Relaxed structures: Pnma Nb2C(201) on Fm-3m LaSe(100)

2 cells of Nb2C(201) on 5 of LaSe(100), with [010] along [001]; the film is strained by +2.9% and −1.5% in the plane and −0.3% along its normal. The learned potential PET-MAD placed the film on the substrate, for up to three pairs of terminations. DFT then relaxed up to 6 Å on each side of the interface, with the rest of the substrate held and the rest of the film rigid, and the same atoms of each slab alone.

The interface (32 C, 20 La, 64 Nb and 20 Se atoms), relaxed in r2SCAN+rVV10:
136
Lattice="4.3016 4.3016 0 -12.9049 8.6033 0 0 0 38.4" pbc="T T F"
Se -0.001 0.008 6.77
Se -4.303 4.31 6.77
Se -0.001 4.31 6.77
Se -8.604 8.611 6.77
Se -4.303 8.611 6.77
La -2.153 2.159 7.064
La 2.149 2.159 7.064
La -6.455 6.461 7.064
La -2.153 6.461 7.064
La -6.455 10.762 7.064
La -0.001 0.003 9.92
La -4.303 4.304 9.92
La -0.001 4.304 9.92
La -8.604 8.606 9.92
La -4.302 8.606 9.92
Se -2.152 2.154 9.965
Se 2.15 2.154 9.965
Se -6.453 6.455 9.965
Se -2.152 6.456 9.965
Se -6.453 10.757 9.965
La -2.162 2.157 12.884
La -2.236 6.394 12.93
La -10.693 10.783 12.94
La -6.413 10.791 12.945
Se 0.008 4.297 12.959
La -6.455 6.456 13.037
Se -4.301 8.612 13.018
Se 0.047 0.047 13.137
Se -4.394 4.23 13.055
Se -8.564 8.644 13.114
Se -2.14 2.171 15.798
Se -2.496 6.111 15.808
Se -6.357 10.908 15.942
La -0.002 4.267 15.959
Se -10.603 10.885 15.99
La -4.302 8.545 16.136
Se -6.381 6.404 16.215
La -8.539 8.786 16.426
La 0.084 0.183 16.515
La -4.636 3.797 16.511
Nb -2.114 2.655 18.433
Nb -5.637 10.258 18.431
Nb -7.302 7.659 18.545
C 0.054 2.595 18.604
C -3.632 4.234 18.707
Nb 0.033 4.824 18.658
C 2.233 4.756 18.66
C -1.508 6.434 18.804
Nb 2.129 2.651 18.944
Nb -5.209 5.786 19.072
Nb -3.023 7.914 19.123
Nb -0.018 0.508 19.321
Nb -2.488 5.189 20.193
Nb -0.294 7.356 20.225
Nb -9.979 8.325 20.17
Nb -7.851 10.461 20.164
C -6.18 4.6 20.568
C -4.039 6.752 20.565
C -7.863 8.336 20.579
C -5.689 10.471 20.599
Nb -0.378 3.059 20.849
Nb 1.762 5.205 20.866
Nb -7.844 6.177 20.903
Nb -5.689 8.341 20.894
Nb -10.446 10.953 21.89
Nb -12.588 8.79 21.982
Nb -4.983 5.538 22.093
Nb -2.813 7.663 22.101
C -10.429 8.786 22.289
C -8.287 10.929 22.297
C -1.299 1.827 22.364
C 0.861 3.959 22.363
Nb -2.865 3.405 22.729
Nb -0.711 5.548 22.726
Nb -8.283 8.78 22.685
Nb -6.144 10.937 22.673
Nb -0.061 2.731 23.855
Nb 2.09 4.881 23.855
Nb -7.551 5.918 23.871
Nb -5.4 8.068 23.871
C -1.634 4.33 24.233
C 0.516 6.481 24.233
C -5.406 5.94 24.256
C -3.255 8.09 24.256
Nb -10.844 9.208 24.484
Nb -8.694 11.359 24.484
Nb -5.397 3.783 24.597
Nb -3.246 5.934 24.597
Nb -8.004 8.522 25.639
Nb -5.853 10.673 25.639
Nb -2.553 3.099 25.752
Nb -0.402 5.25 25.752
C -7.993 6.366 25.981
C -11.768 7.983 26.004
C -5.842 8.517 25.981
C -9.617 10.134 26.004
Nb -0.434 0.975 26.38
Nb 1.717 3.126 26.38
Nb -5.849 6.382 26.367
Nb -3.699 8.533 26.367
Nb -10.526 8.901 27.506
Nb -8.375 11.052 27.506
Nb -5.124 3.497 27.57
Nb -2.973 5.648 27.57
C 0.802 1.885 27.855
C 2.953 4.036 27.855
C -2.981 3.509 27.969
C -0.83 5.66 27.969
Nb -8.382 6.785 28.129
Nb -6.232 8.935 28.129
Nb -0.799 3.48 28.279
Nb 1.352 5.631 28.279
Nb -5.569 6.112 29.347
Nb -3.418 8.263 29.347
Nb -0.096 0.633 29.355
Nb 2.055 2.784 29.355
C -5.537 3.906 29.644
C -3.386 6.057 29.644
C -7.171 7.739 29.661
C -5.02 9.889 29.661
Nb -8.751 9.301 29.977
Nb -6.6 11.451 29.977
Nb -3.387 3.907 30.071
Nb -1.236 6.058 30.071
Nb -0.427 3.114 31.109
Nb 1.724 5.265 31.109
Nb -8.143 6.575 31.102
Nb -5.992 8.726 31.102
C -9.7 8.094 31.393
C -7.549 10.245 31.393
C -0.51 1.048 31.603
C 1.641 3.199 31.603
Nb -6.265 4.358 31.608
Nb -4.114 6.509 31.608
Nb -11.241 9.631 31.669
Nb -9.09 11.782 31.669

The strained slab of Pnma Nb2C(201) alone (32 C and 64 Nb atoms), relaxed in r2SCAN+rVV10:
96
Lattice="4.3016 4.3016 0 -12.9049 8.6033 0 0 0 26.88" pbc="T T F"
Nb -2.125 2.643 6.793
Nb 0.026 4.794 6.793
C 0.043 2.625 6.907
C 2.194 4.776 6.907
Nb -7.374 7.88 6.907
Nb -5.223 10.031 6.907
C -3.65 4.165 7.127
C -1.499 6.316 7.127
Nb -0.027 0.543 7.435
Nb 2.124 2.694 7.435
Nb -5.193 5.712 7.425
Nb -3.042 7.863 7.425
Nb -2.466 5.137 8.533
Nb -0.315 7.288 8.533
Nb -9.958 8.31 8.491
Nb -7.807 10.461 8.491
C -6.187 4.556 8.888
C -4.037 6.707 8.888
C -7.813 8.324 8.921
C -5.663 10.474 8.921
Nb -0.384 3.055 9.168
Nb 1.766 5.206 9.168
Nb -7.799 6.166 9.266
Nb -5.649 8.317 9.267
Nb -12.584 8.797 10.243
Nb -10.433 10.948 10.243
Nb -4.965 5.484 10.418
Nb -2.814 7.635 10.418
C -10.417 8.78 10.603
C -8.267 10.93 10.603
C -1.285 1.804 10.68
C 0.866 3.955 10.68
Nb -8.266 8.781 11
Nb -6.115 10.932 11
Nb -2.849 3.382 11.057
Nb -0.698 5.533 11.057
Nb -0.047 2.712 12.176
Nb 2.103 4.863 12.176
Nb -7.538 5.899 12.193
Nb -5.387 8.05 12.193
C -1.621 4.312 12.555
C -5.393 5.921 12.577
C 0.53 6.463 12.555
C -3.242 8.072 12.577
Nb -10.831 9.19 12.805
Nb -8.68 11.341 12.805
Nb -5.383 3.764 12.919
Nb -3.232 5.915 12.919
Nb -7.99 8.504 13.96
Nb -5.839 10.655 13.96
Nb -2.539 3.081 14.074
Nb -0.389 5.232 14.074
C -7.98 6.348 14.303
C -11.754 7.965 14.326
C -5.829 8.498 14.303
C -9.604 10.116 14.326
Nb -0.42 0.957 14.702
Nb 1.731 3.108 14.702
Nb -5.836 6.364 14.689
Nb -3.685 8.515 14.689
Nb -10.512 8.883 15.827
Nb -8.362 11.034 15.827
Nb -5.111 3.479 15.892
Nb -2.96 5.63 15.892
C 0.816 1.867 16.176
C 2.967 4.018 16.176
C -2.967 3.49 16.291
C -0.816 5.641 16.291
Nb -8.369 6.766 16.45
Nb -6.218 8.917 16.45
Nb -0.785 3.462 16.601
Nb 1.366 5.613 16.601
Nb -0.082 0.614 17.676
Nb 2.069 2.765 17.676
Nb -5.555 6.093 17.669
Nb -3.405 8.244 17.669
C -5.523 3.888 17.966
C -3.372 6.039 17.966
C -7.157 7.72 17.983
C -5.006 9.871 17.983
Nb -8.737 9.282 18.298
Nb -6.587 11.433 18.298
Nb -3.373 3.889 18.392
Nb -1.223 6.04 18.392
Nb -0.414 3.096 19.431
Nb 1.737 5.247 19.431
Nb -8.129 6.557 19.423
Nb -5.978 8.708 19.423
C -9.687 8.076 19.715
C -7.536 10.226 19.715
C -0.497 1.03 19.925
C 1.654 3.181 19.925
Nb -6.252 4.34 19.929
Nb -4.101 6.49 19.929
Nb -11.228 9.613 19.991
Nb -9.077 11.763 19.991

The interface (32 C, 20 La, 64 Nb and 20 Se atoms), relaxed in r2SCAN+rVV10:
136
Lattice="4.3016 4.3016 0 -12.9049 8.6033 0 0 0 38.4" pbc="T T F"
Se -0.001 0.008 6.77
Se -4.303 4.31 6.77
Se -0.001 4.31 6.77
Se -8.604 8.611 6.77
Se -4.303 8.611 6.77
La -2.153 2.159 7.063
La 2.149 2.159 7.063
La -6.455 6.461 7.063
La -2.153 6.461 7.063
La -6.455 10.762 7.063
La -0.001 0.003 9.92
La -4.303 4.304 9.92
La -0.001 4.304 9.92
La -8.604 8.606 9.92
La -4.302 8.606 9.92
Se -2.152 2.154 9.964
Se 2.15 2.154 9.964
Se -6.453 6.455 9.964
Se -2.152 6.456 9.964
Se -6.453 10.757 9.964
Se -4.308 4.305 12.928
La -6.465 6.462 12.892
La -6.476 10.775 12.947
Se -0.011 4.311 12.987
Se 4.295 4.304 13.013
La -2.163 6.461 13.01
Se -8.623 8.621 12.951
La -2.143 2.143 13.109
La 2.132 2.166 13.054
Se -4.317 8.616 13.067
Se -6.418 6.407 15.777
La -4.311 4.303 15.931
Se -6.607 10.901 15.922
La -0.025 4.321 16.039
La -8.45 8.441 15.998
La -0.195 0.187 16.145
Se -2.19 6.483 16.098
Se -10.626 10.618 16.336
Se -2.233 2.228 16.46
La -4.26 8.551 16.662
Nb -10.739 8.538 18.398
Nb -8.55 10.727 18.399
Nb -3.334 5.605 18.473
Nb -1.314 7.626 18.474
C -8.568 8.558 18.637
C -7.056 4.875 18.712
C -4.886 7.045 18.71
Nb -1.307 3.372 18.904
Nb 0.925 5.604 18.903
C -6.451 10.742 18.875
Nb -8.646 6.479 19.158
Nb -6.489 8.635 19.157
Nb -0.558 0.547 20.028
Nb 1.582 2.708 19.974
Nb -5.843 5.832 20.141
Nb -3.694 7.985 20.204
C -0.006 4.303 20.34
C -2.149 2.144 20.404
C -11.285 9.13 20.39
C -9.142 11.273 20.39
Nb -3.728 3.724 20.825
Nb -1.569 5.866 20.802
Nb -9.149 9.135 20.816
Nb -7.007 11.296 20.904
Nb -0.908 3.069 21.908
Nb 1.228 5.205 21.908
Nb -8.405 6.245 21.973
Nb -6.26 8.389 21.972
C -2.495 4.642 22.326
C -6.257 6.244 22.346
C -0.343 6.795 22.326
C -4.113 8.401 22.365
Nb -11.725 9.558 22.554
Nb -9.581 11.702 22.554
Nb -4.107 6.251 22.689
Nb -1.959 8.398 22.689
Nb -8.866 8.839 23.724
Nb -6.715 10.99 23.724
Nb -3.415 3.416 23.837
Nb -1.264 5.567 23.837
C -8.855 6.683 24.066
C -6.705 8.834 24.066
C -10.479 10.451 24.089
C -8.329 12.602 24.089
Nb -1.296 1.292 24.465
Nb 0.855 3.443 24.465
Nb -6.712 6.699 24.452
Nb -4.561 8.85 24.452
Nb -3.837 5.959 25.622
Nb -1.686 8.11 25.622
Nb -11.402 9.225 25.605
Nb -9.252 11.376 25.605
C -0.071 2.221 25.984
C -3.843 3.831 26.006
C 2.08 4.372 25.984
C -1.692 5.981 26.006
Nb -9.281 7.099 26.234
Nb -7.13 9.25 26.234
Nb -1.683 3.825 26.348
Nb 0.468 5.975 26.348
Nb -6.436 6.409 27.386
Nb -4.285 8.559 27.386
Nb -0.989 0.983 27.514
Nb 1.162 3.134 27.514
C -4.266 6.392 27.702
C -8.048 8.018 27.745
C -2.115 8.543 27.702
C -5.897 10.169 27.745
Nb -4.279 4.258 28.113
Nb -2.128 6.409 28.113
Nb -9.631 9.599 28.168
Nb -7.48 11.75 28.168
Nb -1.429 3.553 29.249
Nb 0.722 5.704 29.249
Nb -8.957 6.778 29.276
Nb -6.806 8.929 29.276
C -1.436 1.409 29.65
C 0.715 3.56 29.65
C -10.536 8.355 29.674
C -8.385 10.506 29.674
Nb -6.83 4.651 29.852
Nb -4.679 6.802 29.852
Nb 0.747 1.382 30.035
Nb 2.898 3.533 30.035
Nb -4.071 4.045 31.037
Nb -1.921 6.196 31.037
Nb -9.258 9.232 31.11
Nb -7.108 11.383 31.11
C -5.672 5.642 31.274
C -3.521 7.793 31.274
C -1.956 4.082 31.414
C 0.194 6.232 31.414
Nb -7.124 7.086 31.546
Nb -4.973 9.237 31.546
Nb -1.955 1.932 31.63
Nb 0.196 4.083 31.63

The strained slab of Pnma Nb2C(201) alone (32 C and 64 Nb atoms), relaxed in r2SCAN+rVV10:
96
Lattice="4.3016 4.3016 0 -12.9049 8.6033 0 0 0 26.88" pbc="T T F"
Nb -3.436 5.58 6.851
Nb -1.284 7.732 6.851
Nb -10.77 8.608 6.852
Nb -8.619 10.759 6.852
C -8.624 8.614 7.074
C -6.473 10.765 7.074
C -7.025 4.862 7.166
C -4.875 7.013 7.166
Nb -1.284 3.433 7.344
Nb 0.867 5.584 7.344
Nb -8.645 6.485 7.484
Nb -6.494 8.636 7.484
Nb -0.551 0.542 8.419
Nb 1.599 2.693 8.419
Nb -5.856 5.845 8.585
Nb -3.705 7.995 8.585
C -2.157 2.154 8.769
C -0.006 4.305 8.768
C -11.272 9.111 8.829
C -9.121 11.262 8.829
Nb -3.743 3.74 9.202
Nb -1.592 5.891 9.202
Nb -9.121 9.111 9.258
Nb -6.97 11.262 9.258
Nb -0.927 3.076 10.305
Nb 1.223 5.226 10.305
Nb -8.418 6.251 10.37
Nb -6.268 8.402 10.37
C -2.503 4.653 10.723
C -0.353 6.804 10.723
C -6.27 6.257 10.762
C -4.12 8.408 10.762
Nb -11.714 9.542 10.957
Nb -9.563 11.693 10.957
Nb -4.116 6.257 11.098
Nb -1.965 8.408 11.098
Nb -8.87 8.844 12.127
Nb -6.719 10.995 12.127
Nb -3.419 3.421 12.24
Nb -1.268 5.571 12.24
C -8.859 6.687 12.469
C -6.708 8.838 12.469
C -10.483 10.455 12.492
C -8.332 12.606 12.492
Nb -1.3 1.296 12.868
Nb 0.851 3.447 12.868
Nb -6.716 6.704 12.855
Nb -4.565 8.855 12.855
Nb -3.841 5.964 14.024
Nb -1.69 8.115 14.024
Nb -11.406 9.229 14.008
Nb -9.255 11.38 14.008
C -0.075 2.226 14.387
C -3.846 3.835 14.409
C 2.076 4.377 14.387
C -1.696 5.986 14.409
Nb -9.285 7.104 14.637
Nb -7.134 9.255 14.637
Nb -1.686 3.829 14.75
Nb 0.464 5.98 14.75
Nb -6.44 6.413 15.789
Nb -4.289 8.564 15.789
Nb -0.993 0.988 15.917
Nb 1.158 3.138 15.917
C -4.27 6.397 16.105
C -8.052 8.022 16.148
C -2.119 8.548 16.105
C -5.901 10.173 16.148
Nb -4.283 4.263 16.516
Nb -2.132 6.413 16.516
Nb -9.635 9.603 16.571
Nb -7.484 11.754 16.571
Nb -1.433 3.558 17.652
Nb 0.718 5.709 17.652
Nb -8.961 6.783 17.679
Nb -6.81 8.934 17.679
C -1.44 1.413 18.053
C 0.711 3.564 18.053
C -10.54 8.36 18.077
C -8.389 10.51 18.077
Nb -6.834 4.655 18.255
Nb -4.683 6.806 18.255
Nb 0.743 1.387 18.438
Nb 2.894 3.537 18.438
Nb -4.075 4.05 19.44
Nb -1.925 6.2 19.44
Nb -9.262 9.237 19.513
Nb -7.112 11.387 19.513
C -5.676 5.647 19.677
C -3.525 7.797 19.677
C -1.96 4.086 19.817
C 0.19 6.237 19.817
Nb -7.128 7.09 19.949
Nb -4.977 9.241 19.949
Nb -1.959 1.937 20.033
Nb 0.192 4.088 20.033

The interface (32 C, 20 La, 64 Nb and 20 Se atoms), relaxed in r2SCAN+rVV10:
136
Lattice="4.3016 4.3016 0 -12.9049 8.6033 0 0 0 40.32" pbc="T T F"
Se -0.001 0.008 6.777
Se -4.303 4.31 6.777
Se -0.001 4.31 6.777
Se -8.604 8.611 6.777
Se -4.303 8.611 6.777
La -2.153 2.159 7.07
La 2.149 2.159 7.07
La -6.455 6.461 7.07
La -2.153 6.461 7.07
La -6.455 10.762 7.07
La -0.001 0.003 9.927
La -4.303 4.304 9.927
La -0.001 4.304 9.927
La -8.604 8.606 9.927
La -4.302 8.606 9.927
Se -2.152 2.154 9.971
Se 2.15 2.154 9.971
Se -6.453 6.455 9.971
Se -2.152 6.456 9.971
Se -6.453 10.757 9.971
La 2.131 2.166 12.836
Se -0.016 0.01 12.92
La -2.189 2.199 12.937
Se -4.325 4.341 13.039
La -6.464 10.736 12.957
Se -0.042 4.357 13.05
La -6.478 6.443 13.108
La -2.201 6.521 13.106
Se -8.628 8.597 13.112
Se -4.346 8.611 13.128
Se 2.118 2.181 15.657
Se -2.209 2.251 15.868
La -8.532 12.827 15.923
Se -6.44 10.686 15.968
La -0.222 4.566 16.249
Se -6.592 6.444 16.209
Se -2.276 6.727 16.308
La -8.711 8.661 16.576
La -4.519 8.622 17
Nb 1.427 2.898 18.009
Nb -1.167 1.187 18.055
La -5.048 4.087 18.517
Nb -11.04 8.865 19.224
Nb -8.834 11.065 19.214
C -8.837 8.865 19.28
C -6.677 11.012 19.362
C 0.299 1.872 19.51
C 2.47 4.017 19.507
Nb -1.234 3.432 19.834
Nb 0.907 5.56 19.836
Nb -8.901 6.773 19.806
Nb -6.747 8.939 19.834
Nb -3.843 8.181 20.907
Nb -0.655 0.685 21.009
Nb 1.496 2.839 21.004
Nb -6.006 6.06 20.969
C -3.854 6.039 21.15
C -1.698 8.201 21.107
C -2.239 2.276 21.31
C -0.088 4.418 21.316
Nb -1.723 6.08 21.492
Nb -3.853 3.904 21.593
Nb -9.291 9.331 21.563
Nb -7.149 11.489 21.589
Nb -8.611 6.49 22.638
Nb -6.454 8.648 22.652
Nb -1.016 3.203 22.817
Nb 1.129 5.359 22.815
C -6.432 6.474 23.018
C -4.279 8.62 22.989
C -10.211 8.105 23.074
C -8.068 10.251 23.074
Nb -6.43 4.321 23.385
Nb -4.278 6.476 23.421
Nb -11.78 9.682 23.456
Nb -9.631 11.833 23.457
Nb -3.566 3.599 24.585
Nb -1.415 5.75 24.585
Nb -8.981 9.015 24.568
Nb -6.83 11.166 24.568
C -10.554 10.615 24.947
C -8.403 12.766 24.947
C -1.421 3.621 24.969
C 0.73 5.772 24.969
Nb -6.859 6.889 25.197
Nb -4.708 9.04 25.197
Nb -1.412 1.464 25.31
Nb 0.739 3.615 25.31
Nb -4.019 6.204 26.352
Nb -1.868 8.354 26.352
Nb -11.473 9.384 26.465
Nb -9.322 11.534 26.465
C -4.008 4.047 26.695
C -7.783 5.664 26.718
C -1.857 6.198 26.695
C -5.632 7.815 26.718
Nb -1.864 4.064 27.081
Nb 0.286 6.214 27.081
Nb -9.353 7.259 27.094
Nb -7.203 9.41 27.094
Nb -1.151 1.202 28.224
Nb 0.999 3.353 28.224
Nb -6.55 6.59 28.212
Nb -4.399 8.741 28.212
C 0.999 1.202 28.612
C 3.15 3.353 28.612
C -8.121 8.173 28.573
C -5.97 10.324 28.573
Nb -4.389 4.436 28.863
Nb -2.238 6.587 28.863
Nb -9.723 9.775 28.963
Nb -7.572 11.925 28.963
Nb -1.537 3.738 30.131
Nb 0.614 5.889 30.131
Nb -9.036 6.936 30.066
Nb -6.885 9.087 30.066
C -3.193 5.391 30.378
C -1.042 7.542 30.378
C -1.566 1.616 30.473
C 0.585 3.767 30.473
Nb 0.578 1.624 30.662
Nb 2.729 3.775 30.662
Nb -6.928 4.824 30.679
Nb -4.777 6.975 30.679
Nb -4.223 4.273 31.848
Nb -2.072 6.423 31.848
Nb -9.403 9.449 31.805
Nb -7.252 11.6 31.805
C -5.753 5.801 32.179
C -3.602 7.951 32.179
C -9.514 7.408 32.3
C -7.363 9.559 32.3
Nb -7.338 7.383 32.447
Nb -5.188 9.534 32.447
Nb -6.711 4.614 33.612
Nb -4.56 6.764 33.612

The strained slab of Pnma Nb2C(201) alone (32 C and 64 Nb atoms), relaxed in r2SCAN+rVV10:
96
Lattice="4.3016 4.3016 0 -12.9049 8.6033 0 0 0 28.8" pbc="T T F"
Nb -0.968 0.97 6.6
Nb 1.179 3.119 6.6
Nb -11.087 8.935 7.724
Nb -8.936 11.085 7.725
C -8.918 8.917 7.884
C -6.767 11.068 7.884
C 0.242 1.909 8.015
C 2.392 4.06 8.012
Nb -1.298 3.447 8.364
Nb 0.853 5.598 8.365
Nb -9.004 6.854 8.421
Nb -6.853 9.005 8.421
Nb -0.725 0.725 9.531
Nb 1.426 2.876 9.531
Nb -6.082 6.076 9.559
Nb -3.931 8.226 9.559
C -3.937 6.083 9.719
C -1.786 8.234 9.719
C -2.319 2.317 9.831
C -0.168 4.468 9.831
Nb -3.967 3.962 10.101
Nb -1.816 6.113 10.101
Nb -9.375 9.372 10.14
Nb -7.224 11.522 10.14
Nb -8.694 6.534 11.241
Nb -6.543 8.684 11.241
Nb -1.105 3.253 11.358
Nb 1.045 5.404 11.358
C -6.522 6.512 11.607
C -10.297 8.141 11.646
C -4.371 8.663 11.607
C -8.147 10.292 11.646
Nb 1.041 1.117 12.013
Nb 3.192 3.268 12.013
Nb -6.516 4.356 11.996
Nb -4.365 6.507 11.996
Nb -9.066 9.054 13.136
Nb -6.915 11.205 13.136
Nb -3.651 3.638 13.152
Nb -1.5 5.789 13.152
C -1.506 3.66 13.537
C 0.645 5.811 13.537
C -10.639 10.654 13.514
C -8.488 12.805 13.514
Nb -6.944 6.928 13.765
Nb -4.793 9.079 13.765
Nb -1.497 1.503 13.878
Nb 0.654 3.654 13.878
Nb -4.103 6.243 14.92
Nb -1.952 8.393 14.92
Nb -11.558 9.423 15.033
Nb -9.407 11.573 15.033
C -4.093 4.086 15.262
C -7.868 5.703 15.285
C -1.942 6.237 15.262
C -5.717 7.854 15.285
Nb -1.949 4.103 15.648
Nb 0.202 6.253 15.648
Nb -9.438 7.298 15.661
Nb -7.287 9.449 15.661
Nb -1.236 1.241 16.792
Nb 0.915 3.392 16.792
Nb -6.634 6.629 16.78
Nb -4.484 8.78 16.78
C -8.206 8.212 17.14
C -6.055 10.363 17.14
C 0.915 1.241 17.179
C 3.065 3.392 17.179
Nb -4.474 4.475 17.43
Nb -2.323 6.626 17.43
Nb -9.808 9.814 17.531
Nb -7.657 11.964 17.531
Nb -9.12 6.975 18.634
Nb -6.969 9.126 18.634
Nb -1.621 3.777 18.698
Nb 0.529 5.928 18.698
C -3.278 5.43 18.946
C -1.127 7.581 18.946
C -1.65 1.655 19.041
C 0.5 3.806 19.041
Nb 0.494 1.663 19.229
Nb 2.644 3.814 19.229
Nb -7.013 4.864 19.247
Nb -4.862 7.014 19.247
Nb -4.307 4.312 20.416
Nb -2.157 6.462 20.416
Nb -9.488 9.488 20.373
Nb -7.337 11.639 20.373
C -5.838 5.84 20.747
C -3.687 7.99 20.747
C -9.598 7.447 20.867
C -7.447 9.598 20.867
Nb -7.423 7.422 21.014
Nb -5.272 9.573 21.014
Nb -6.796 4.653 22.179
Nb -4.645 6.803 22.179
